Relaxed structures from a DFT study of Al(CH3CH(CH2)CH3)2(N(CH3)2) adsorbed on Al-terminated Al3Ti(110)

They can include metastable forms and reference structures, such as a clean host or a free molecule. Learned potentials proposed many of the starting structures, and made any amorphous part.

A slab (Al89C10H24NTi24), relaxed in rev-vdW-DF2 with the first 64 atoms held:
148
Lattice="13.8447 0 0 -3.1364 13.4847 0 0 0 27.5" pbc="T T F"
Al 2.4 0.843 6
Al 9.322 0.843 6
Al 0.277 2.528 6
Al 7.2 2.528 6
Al 5.077 4.214 6
Al 11.999 4.214 6
Al 2.954 5.9 6
Al 9.877 5.9 6
Al 0.832 7.585 6
Al 7.754 7.585 6
Al -1.291 9.271 6
Al 5.631 9.271 6
Al 3.509 10.956 6
Al 10.431 10.956 6
Al 1.386 12.642 6
Al 8.309 12.642 6
Al 0 0 7.355
Ti 6.922 0 7.355
Al 4.8 1.686 7.355
Ti 11.722 1.686 7.355
Ti 2.677 3.371 7.355
Al 9.599 3.371 7.355
Al 0.554 5.057 7.355
Ti 7.477 5.057 7.355
Ti -1.568 6.742 7.355
Al 5.354 6.742 7.355
Ti 3.232 8.428 7.355
Al 10.154 8.428 7.355
Al 1.109 10.114 7.355
Ti 8.031 10.114 7.355
Ti -1.014 11.799 7.355
Al 5.909 11.799 7.355
Al 2.4 0.843 8.71
Al 9.322 0.843 8.71
Al 0.277 2.528 8.71
Al 7.2 2.528 8.71
Al 5.077 4.214 8.71
Al 11.999 4.214 8.71
Al 2.954 5.9 8.71
Al 9.877 5.9 8.71
Al 0.832 7.585 8.71
Al 7.754 7.585 8.71
Al -1.291 9.271 8.71
Al 5.631 9.271 8.71
Al 3.509 10.956 8.71
Al 10.431 10.956 8.71
Al 1.386 12.642 8.71
Al 8.309 12.642 8.71
Ti 0 0 10.066
Al 6.922 0 10.066
Ti 4.8 1.686 10.066
Al 11.722 1.686 10.066
Al 2.677 3.371 10.066
Ti 9.599 3.371 10.066
Ti 0.554 5.057 10.066
Al 7.477 5.057 10.066
Al -1.568 6.742 10.066
Ti 5.354 6.742 10.066
Al 3.232 8.428 10.066
Ti 10.154 8.428 10.066
Ti 1.109 10.114 10.066
Al 8.031 10.114 10.066
Al -1.014 11.799 10.066
Ti 5.909 11.799 10.066
Al 2.399 0.845 11.379
Al 9.319 0.842 11.409
Al 0.274 2.53 11.414
Al 7.195 2.523 11.396
Al 5.077 4.21 11.412
Al 11.999 4.217 11.415
Al 2.954 5.9 11.415
Al 9.877 5.899 11.416
Al 0.833 7.588 11.415
Al 7.756 7.583 11.415
Al -1.288 9.274 11.414
Al 5.633 9.27 11.4
Al 3.513 10.962 11.394
Al 10.431 10.955 11.417
Al 8.307 12.643 11.41
Al 1.392 12.643 11.458
Ti 11.715 1.688 12.778
Ti 2.672 3.376 12.779
Ti 7.473 5.051 12.78
Ti -1.566 6.75 12.783
Ti 3.239 8.434 12.782
Ti 8.038 10.108 12.774
Ti -1.023 11.815 12.77
Ti 3.789 13.465 12.829
Al 5.936 11.793 12.931
Al 10.684 13.481 12.95
Al 4.78 1.653 13.002
Al 9.598 3.371 12.975
Al 0.553 5.065 12.964
Al 5.355 6.739 12.96
Al 10.158 8.43 12.967
Al 1.13 10.157 12.977
Al 9.319 0.824 14.04
Al 2.34 0.859 13.992
Al 7.194 2.53 14.031
Al 5.651 9.256 14.035
Al 3.564 10.96 14.012
Al 0.255 2.541 14.059
Al 5.073 4.22 14.052
Al 11.994 4.224 14.064
Al 2.952 5.909 14.066
Al 9.876 5.902 14.066
Al 0.833 7.598 14.06
Al 7.761 7.578 14.062
Al -1.285 9.29 14.058
Al 10.436 10.96 14.065
Al 8.312 12.64 14.059
Al 1.321 12.639 14.25
H 6.126 11.273 15.966
H 6.186 2.017 16.176
N 1.467 12.607 16.25
Al 3.424 12.991 16.231
H 1.665 10.48 16.272
H 4.021 1.146 16.581
H 7.858 1.689 16.64
H 0.026 11.08 16.629
H -0.44 13.436 16.73
C 1.102 11.274 16.785
C 3.771 0.134 16.93
C 6.81 1.403 16.868
H 3.89 10.524 16.928
C 5.887 11.332 17.05
C 4.363 11.49 17.188
H 6.356 13.475 17.154
H 5.863 9.154 17.268
H 7.746 12.404 17.442
H 7.462 9.891 17.543
C 6.664 12.522 17.615
H 5.768 3.84 17.683
C 6.379 10.031 17.693
H 1.319 11.215 17.867
H 3.919 0.091 18.023
H 7.496 3.796 18.102
C 6.496 1.871 18.305
H 4.111 11.64 18.261
C 6.503 3.404 18.379
H 5.481 1.533 18.581
H 6.506 12.612 18.702
H 6.181 10.038 18.778
H 8.507 1.596 19.093
H 7.451 0.188 19.335
C 7.474 1.287 19.326
H 6.267 3.76 19.394
H 7.239 1.64 20.341

A slab (Al89C10H24NTi24), relaxed in rev-vdW-DF2 with the first 64 atoms held:
148
Lattice="13.8447 0 0 -3.1364 13.4847 0 0 0 27.5" pbc="T T F"
Al 2.4 0.843 6
Al 9.322 0.843 6
Al 0.277 2.528 6
Al 7.2 2.528 6
Al 5.077 4.214 6
Al 11.999 4.214 6
Al 2.954 5.9 6
Al 9.877 5.9 6
Al 0.832 7.585 6
Al 7.754 7.585 6
Al -1.291 9.271 6
Al 5.631 9.271 6
Al 3.509 10.956 6
Al 10.431 10.956 6
Al 1.386 12.642 6
Al 8.309 12.642 6
Al 0 0 7.355
Ti 6.922 0 7.355
Al 4.8 1.686 7.355
Ti 11.722 1.686 7.355
Ti 2.677 3.371 7.355
Al 9.599 3.371 7.355
Al 0.554 5.057 7.355
Ti 7.477 5.057 7.355
Ti -1.568 6.742 7.355
Al 5.354 6.742 7.355
Ti 3.232 8.428 7.355
Al 10.154 8.428 7.355
Al 1.109 10.114 7.355
Ti 8.031 10.114 7.355
Ti -1.014 11.799 7.355
Al 5.909 11.799 7.355
Al 2.4 0.843 8.71
Al 9.322 0.843 8.71
Al 0.277 2.528 8.71
Al 7.2 2.528 8.71
Al 5.077 4.214 8.71
Al 11.999 4.214 8.71
Al 2.954 5.9 8.71
Al 9.877 5.9 8.71
Al 0.832 7.585 8.71
Al 7.754 7.585 8.71
Al -1.291 9.271 8.71
Al 5.631 9.271 8.71
Al 3.509 10.956 8.71
Al 10.431 10.956 8.71
Al 1.386 12.642 8.71
Al 8.309 12.642 8.71
Ti 0 0 10.066
Al 6.922 0 10.066
Ti 4.8 1.686 10.066
Al 11.722 1.686 10.066
Al 2.677 3.371 10.066
Ti 9.599 3.371 10.066
Ti 0.554 5.057 10.066
Al 7.477 5.057 10.066
Al -1.568 6.742 10.066
Ti 5.354 6.742 10.066
Al 3.232 8.428 10.066
Ti 10.154 8.428 10.066
Ti 1.109 10.114 10.066
Al 8.031 10.114 10.066
Al -1.014 11.799 10.066
Ti 5.909 11.799 10.066
Al 2.398 0.839 11.417
Al 9.32 0.844 11.408
Al 0.277 2.524 11.416
Al 7.198 2.53 11.416
Al 5.078 4.214 11.417
Al 12.001 4.213 11.415
Al 2.957 5.898 11.416
Al 9.877 5.902 11.415
Al 0.836 7.583 11.415
Al 7.755 7.59 11.399
Al -1.287 9.27 11.378
Al 5.633 9.271 11.4
Al 3.511 10.956 11.418
Al 1.385 12.644 11.416
Al 8.305 12.64 11.376
Al 10.426 10.955 11.456
Ti 6.915 0.008 12.779
Ti 11.716 1.68 12.781
Ti 2.677 3.367 12.785
Ti 7.484 5.066 12.78
Ti -1.558 6.737 12.777
Ti 3.239 8.428 12.78
Ti 8.026 10.124 12.817
Ti -1.01 11.782 12.777
Al 5.884 11.809 12.929
Al 4.797 1.688 12.971
Al 9.6 3.376 12.964
Al 0.559 5.05 12.966
Al 5.367 6.754 12.967
Al 10.188 8.458 12.976
Al 1.134 10.122 12.953
Al 10.688 13.441 12.991
Al 7.781 7.619 14.034
Al -1.233 9.26 13.991
Al 5.624 9.301 14.025
Al 8.255 12.635 13.982
Al 2.392 0.826 14.063
Al 9.305 0.852 14.052
Al 0.276 2.517 14.062
Al 7.196 2.541 14.065
Al 5.083 4.221 14.067
Al 12.003 4.207 14.066
Al 2.963 5.894 14.065
Al 9.885 5.902 14.057
Al 0.853 7.575 14.06
Al 3.506 10.968 14.072
Al 1.377 12.641 14.065
Al 10.45 10.928 14.245
H 6.898 7.175 16.003
Al 8.284 10.231 16.118
N 10.216 10.829 16.223
H 6.157 11.646 16.196
H 9.77 12.917 16.357
H 11.05 8.881 16.459
H -2.367 12.497 16.645
H 7.5 12.673 16.647
H 9.175 7.902 16.848
H -1.673 10.226 16.824
C 7.065 11.667 16.833
C 10.435 12.17 16.816
C 11.123 9.883 16.906
H 5.495 8.993 16.976
C 7.081 7.482 17.068
C 8.258 8.465 17.108
H 8.292 5.697 17.397
H 4.934 7.37 17.445
C 5.763 8.087 17.547
H 6.558 5.462 17.733
C 7.391 6.179 17.808
H 10.244 12.156 17.901
H 4.681 12.557 17.91
H 10.872 9.802 17.979
H 8.407 8.768 18.168
C 6.618 11.626 18.309
H 9.091 0.214 18.394
H 6.163 10.639 18.506
H 5.837 8.374 18.609
C 5.548 12.69 18.577
H 7.574 6.381 18.877
H 8.554 11.015 19.138
H 8.274 12.776 19.132
C 7.789 11.796 19.278
H 5.188 12.654 19.618
H 7.451 11.746 20.324

A slab (Al89C10H24NTi24), relaxed in rev-vdW-DF2 with the first 64 atoms held:
148
Lattice="13.8447 0 0 -3.1364 13.4847 0 0 0 27.5" pbc="T T F"
Al 2.4 0.843 6
Al 9.322 0.843 6
Al 0.277 2.528 6
Al 7.2 2.528 6
Al 5.077 4.214 6
Al 11.999 4.214 6
Al 2.954 5.9 6
Al 9.877 5.9 6
Al 0.832 7.585 6
Al 7.754 7.585 6
Al -1.291 9.271 6
Al 5.631 9.271 6
Al 3.509 10.956 6
Al 10.431 10.956 6
Al 1.386 12.642 6
Al 8.309 12.642 6
Al 0 0 7.355
Ti 6.922 0 7.355
Al 4.8 1.686 7.355
Ti 11.722 1.686 7.355
Ti 2.677 3.371 7.355
Al 9.599 3.371 7.355
Al 0.554 5.057 7.355
Ti 7.477 5.057 7.355
Ti -1.568 6.742 7.355
Al 5.354 6.742 7.355
Ti 3.232 8.428 7.355
Al 10.154 8.428 7.355
Al 1.109 10.114 7.355
Ti 8.031 10.114 7.355
Ti -1.014 11.799 7.355
Al 5.909 11.799 7.355
Al 2.4 0.843 8.71
Al 9.322 0.843 8.71
Al 0.277 2.528 8.71
Al 7.2 2.528 8.71
Al 5.077 4.214 8.71
Al 11.999 4.214 8.71
Al 2.954 5.9 8.71
Al 9.877 5.9 8.71
Al 0.832 7.585 8.71
Al 7.754 7.585 8.71
Al -1.291 9.271 8.71
Al 5.631 9.271 8.71
Al 3.509 10.956 8.71
Al 10.431 10.956 8.71
Al 1.386 12.642 8.71
Al 8.309 12.642 8.71
Ti 0 0 10.066
Al 6.922 0 10.066
Ti 4.8 1.686 10.066
Al 11.722 1.686 10.066
Al 2.677 3.371 10.066
Ti 9.599 3.371 10.066
Ti 0.554 5.057 10.066
Al 7.477 5.057 10.066
Al -1.568 6.742 10.066
Ti 5.354 6.742 10.066
Al 3.232 8.428 10.066
Ti 10.154 8.428 10.066
Ti 1.109 10.114 10.066
Al 8.031 10.114 10.066
Al -1.014 11.799 10.066
Ti 5.909 11.799 10.066
Al 2.408 0.849 11.449
Al 9.323 0.841 11.414
Al 0.281 2.538 11.431
Al 7.192 2.527 11.414
Al 5.072 4.211 11.396
Al 11.995 4.22 11.369
Al 2.951 5.892 11.405
Al 9.87 5.903 11.413
Al 0.833 7.58 11.412
Al 7.753 7.589 11.414
Al -1.292 9.27 11.414
Al 5.635 9.27 11.415
Al 3.513 10.949 11.413
Al 10.437 10.962 11.415
Al 1.393 12.636 11.354
Al 8.315 12.648 11.415
Ti 11.713 1.709 12.772
Ti 2.669 3.353 12.845
Ti 7.465 5.056 12.776
Ti 12.263 6.753 12.772
Ti 3.232 8.413 12.78
Ti 8.04 10.124 12.783
Ti -0.99 11.798 12.763
Ti 3.801 13.471 12.767
Al 9.565 3.365 12.947
Al 0.52 5.047 12.932
Al 0.062 0.077 13.022
Al 4.8 1.642 12.953
Al 5.344 6.728 12.982
Al 10.152 8.443 12.969
Al 1.109 10.082 12.953
Al 5.922 11.798 12.967
Al 5.079 4.178 14.014
Al 11.912 4.25 13.975
Al 2.927 5.878 14.037
Al 1.445 12.578 13.953
Al 9.333 0.845 14.064
Al 7.203 2.518 14.06
Al 9.842 5.919 14.056
Al 0.822 7.584 14.058
Al 7.748 7.595 14.061
Al -1.291 9.286 14.064
Al 5.641 9.264 14.064
Al 3.536 10.928 14.054
Al 10.453 10.984 14.059
Al 8.326 12.664 14.058
Al 2.486 0.77 14.245
Al 0.192 2.602 14.175
Al 2.462 2.969 15.717
N 0.486 2.918 16.123
H 0.599 5.049 16.088
H 0.977 12.548 16.147
H 5.339 1.296 16.289
C 2.628 0.617 16.403
H 3.116 5.796 16.37
H -1.378 13.417 16.399
H -0.06 0.893 16.526
H 5.583 5.289 16.473
C 0.095 4.24 16.642
H -0.998 4.401 16.55
C -0.198 1.898 16.944
C 0.708 13.311 16.92
H 12.561 2.103 16.959
C 5.084 0.681 17.168
H 2.362 1.328 17.213
H 5.158 6.845 17.223
C 3.37 3.823 17.297
C 3.555 5.356 17.307
C 5.031 5.753 17.309
H 5.956 0.048 17.393
H 4.353 3.338 17.408
H 0.357 4.323 17.711
H 4.925 1.353 18.026
H 0.171 1.906 17.986
H -0.496 11.817 17.968
H 2.787 3.506 18.184
H 5.512 5.417 18.243
C 0.343 12.5 18.169
H 2.939 7.138 18.406
H 1.749 5.818 18.465
C 2.825 6.044 18.464
H 1.199 11.901 18.516
H 0.045 13.173 18.991
H 3.241 5.708 19.427

A slab (Al89C10H24NTi24), relaxed in rev-vdW-DF2 with the first 64 atoms held:
148
Lattice="13.8447 0 0 -3.1364 13.4847 0 0 0 27.5" pbc="T T F"
Al 2.4 0.843 6
Al 9.322 0.843 6
Al 0.277 2.528 6
Al 7.2 2.528 6
Al 5.077 4.214 6
Al 11.999 4.214 6
Al 2.954 5.9 6
Al 9.877 5.9 6
Al 0.832 7.585 6
Al 7.754 7.585 6
Al -1.291 9.271 6
Al 5.631 9.271 6
Al 3.509 10.956 6
Al 10.431 10.956 6
Al 1.386 12.642 6
Al 8.309 12.642 6
Al 0 0 7.355
Ti 6.922 0 7.355
Al 4.8 1.686 7.355
Ti 11.722 1.686 7.355
Ti 2.677 3.371 7.355
Al 9.599 3.371 7.355
Al 0.554 5.057 7.355
Ti 7.477 5.057 7.355
Ti -1.568 6.742 7.355
Al 5.354 6.742 7.355
Ti 3.232 8.428 7.355
Al 10.154 8.428 7.355
Al 1.109 10.114 7.355
Ti 8.031 10.114 7.355
Ti -1.014 11.799 7.355
Al 5.909 11.799 7.355
Al 2.4 0.843 8.71
Al 9.322 0.843 8.71
Al 0.277 2.528 8.71
Al 7.2 2.528 8.71
Al 5.077 4.214 8.71
Al 11.999 4.214 8.71
Al 2.954 5.9 8.71
Al 9.877 5.9 8.71
Al 0.832 7.585 8.71
Al 7.754 7.585 8.71
Al -1.291 9.271 8.71
Al 5.631 9.271 8.71
Al 3.509 10.956 8.71
Al 10.431 10.956 8.71
Al 1.386 12.642 8.71
Al 8.309 12.642 8.71
Ti 0 0 10.066
Al 6.922 0 10.066
Ti 4.8 1.686 10.066
Al 11.722 1.686 10.066
Al 2.677 3.371 10.066
Ti 9.599 3.371 10.066
Ti 0.554 5.057 10.066
Al 7.477 5.057 10.066
Al -1.568 6.742 10.066
Ti 5.354 6.742 10.066
Al 3.232 8.428 10.066
Ti 10.154 8.428 10.066
Ti 1.109 10.114 10.066
Al 8.031 10.114 10.066
Al -1.014 11.799 10.066
Ti 5.909 11.799 10.066
Al 2.398 0.842 11.417
Al 9.325 0.843 11.415
Al 0.28 2.532 11.413
Al 7.202 2.525 11.414
Al 5.079 4.214 11.379
Al 12.002 4.216 11.415
Al 9.877 5.899 11.415
Al 0.837 7.591 11.394
Al 7.749 7.584 11.414
Al -1.292 9.272 11.399
Al 5.627 9.265 11.396
Al 3.508 10.953 11.409
Al 10.429 10.957 11.415
Al 1.387 12.641 11.411
Al 8.308 12.643 11.416
Al 2.954 5.905 11.458
Ti 11.728 1.689 12.783
Ti 2.694 3.365 12.77
Ti 7.482 5.053 12.779
Ti -1.564 6.751 12.783
Ti 3.211 8.426 12.829
Ti 8.027 10.109 12.779
Ti -1.021 11.804 12.774
Ti 3.79 13.478 12.778
Al 1.097 10.138 12.932
Al 0.001 0.004 12.967
Al 4.801 1.66 12.95
Al 9.608 3.372 12.964
Al 0.591 5.086 12.975
Al 5.326 6.715 13.004
Al 10.149 8.427 12.961
Al 5.91 11.799 12.974
Al 5.106 4.159 13.992
Al 0.822 7.638 14.013
Al -1.31 9.286 14.034
Al 5.635 9.267 14.03
Al 3.493 10.95 14.041
Al 2.402 0.848 14.065
Al 9.333 0.841 14.064
Al 0.293 2.538 14.057
Al 7.217 2.51 14.059
Al 12.011 4.218 14.06
Al 9.886 5.899 14.066
Al 7.76 7.583 14.054
Al 10.422 10.961 14.062
Al 1.384 12.644 14.06
Al 8.311 12.642 14.066
Al 2.965 5.832 14.25
H 0.469 10.149 15.978
Al 2.796 7.943 16.244
H 5.323 8.188 16.19
H 0.779 5.638 16.263
N 2.891 5.952 16.252
H 1.752 4.186 16.612
H 4.994 5.871 16.593
H 4.152 4.298 16.723
H 4.601 9.729 16.655
C 1.683 5.276 16.777
C 4.07 5.382 16.933
H 0.285 7.796 16.928
C 4.576 8.642 16.881
C 0.587 9.928 17.061
C 1.108 8.487 17.194
H 2.553 10.901 17.156
H -1.52 9.38 17.283
H 1.179 11.991 17.452
C 1.557 10.969 17.622
H -1.189 11.108 17.564
H 7.191 8.227 17.706
C -0.792 10.09 17.709
H 1.569 5.463 17.86
H 3.988 5.506 18.027
H 6.722 9.889 18.13
H 1.311 8.274 18.267
C 5.1 8.446 18.319
C 6.584 8.829 18.401
H 5.021 7.378 18.59
H 1.688 10.837 18.709
H -0.734 9.896 18.793
H 4.335 10.323 19.114
H 3.231 8.951 19.347
C 4.29 9.245 19.341
H 6.984 8.683 19.417
H 4.688 9.101 20.357
